Relaxed surfaces of CuV8O20 (Amm2)

Miller indices refer to the conventional cell with roughly a = 11.4 Å, b = 7.1 Å, c = 9.0 Å. A slab's termination, or an adsorbate's site, needn't be the most stable one. Unless it was free, the lattice is the bulk crystal's, which may come from another functional.

A (001) slab (3 Cu, 60 O and 24 V atoms, net moment 3 μB), relaxed in r2SCAN with the first 34 atoms held:
87
Lattice="7.0517 0 0 0 11.4352 0 0 0 28.4374" pbc="T T F"
O 3.526 4.002 11.786
O 3.526 7.433 11.786
O 0 4.05 11.981
O 0 7.385 11.981
Cu 0 0 12.146
V 3.526 4.003 13.362
V 3.526 7.433 13.362
V 0 4.015 13.551
V 0 7.42 13.551
O 3.526 1.941 13.72
O 3.526 9.494 13.72
O 1.562 0 13.802
O 5.49 0 13.802
O 3.526 5.718 13.812
O 1.812 3.63 13.961
O 5.239 3.63 13.961
O 0 5.718 14.043
O 1.812 7.805 13.961
O 5.239 7.805 13.961
O 0 2.111 14.137
O 0 9.324 14.137
V 1.816 1.678 14.398
V 5.236 1.678 14.398
V 1.816 9.758 14.398
V 5.236 9.758 14.398
O 2.124 1.433 15.958
O 4.928 1.433 15.958
O 2.124 10.002 15.958
O 4.928 10.002 15.958
O 0 4.002 16.292
O 0 7.433 16.292
O 3.526 4.05 16.486
O 3.526 7.385 16.486
Cu 3.526 0 16.652
O 0 4.092 7.339
O 0 7.343 7.339
O 3.526 3.974 7.464
O 3.526 7.461 7.464
V 0 4.024 8.897
V 0 7.412 8.897
V 3.526 3.999 9.024
V 3.526 7.436 9.024
O 0 1.982 9.226
O 0 9.453 9.226
O 1.83 0 9.254
O 5.221 0 9.254
O 0 5.718 9.43
O 1.734 3.605 9.456
O 5.317 3.605 9.456
O 3.526 5.718 9.466
O 1.734 7.831 9.456
O 5.317 7.831 9.456
O 3.526 2.048 9.616
O 3.526 9.388 9.616
V 1.712 1.657 9.885
V 5.339 1.657 9.885
V 1.712 9.778 9.885
V 5.339 9.778 9.885
O 1.416 1.412 11.448
O 5.636 1.412 11.448
O 1.416 10.023 11.448
O 5.636 10.023 11.448
V 0 4.002 17.868
V 0 7.433 17.868
V 3.526 4.022 18.058
V 3.526 7.413 18.058
O 0 1.925 18.229
O 0 9.51 18.229
O 2.002 0 18.316
O 5.049 0 18.316
O 0 5.718 18.334
O 1.7 3.646 18.521
O 5.352 3.646 18.521
O 1.7 7.789 18.521
O 5.352 7.789 18.521
O 3.526 5.718 18.612
O 3.526 2.161 18.729
O 3.526 9.275 18.729
V 1.711 1.678 18.909
V 5.341 1.678 18.909
V 1.711 9.757 18.909
V 5.341 9.757 18.909
O 1.381 1.4 20.469
O 5.67 1.4 20.469
O 1.381 10.035 20.469
O 5.67 10.035 20.469
Cu 0 0 20.776
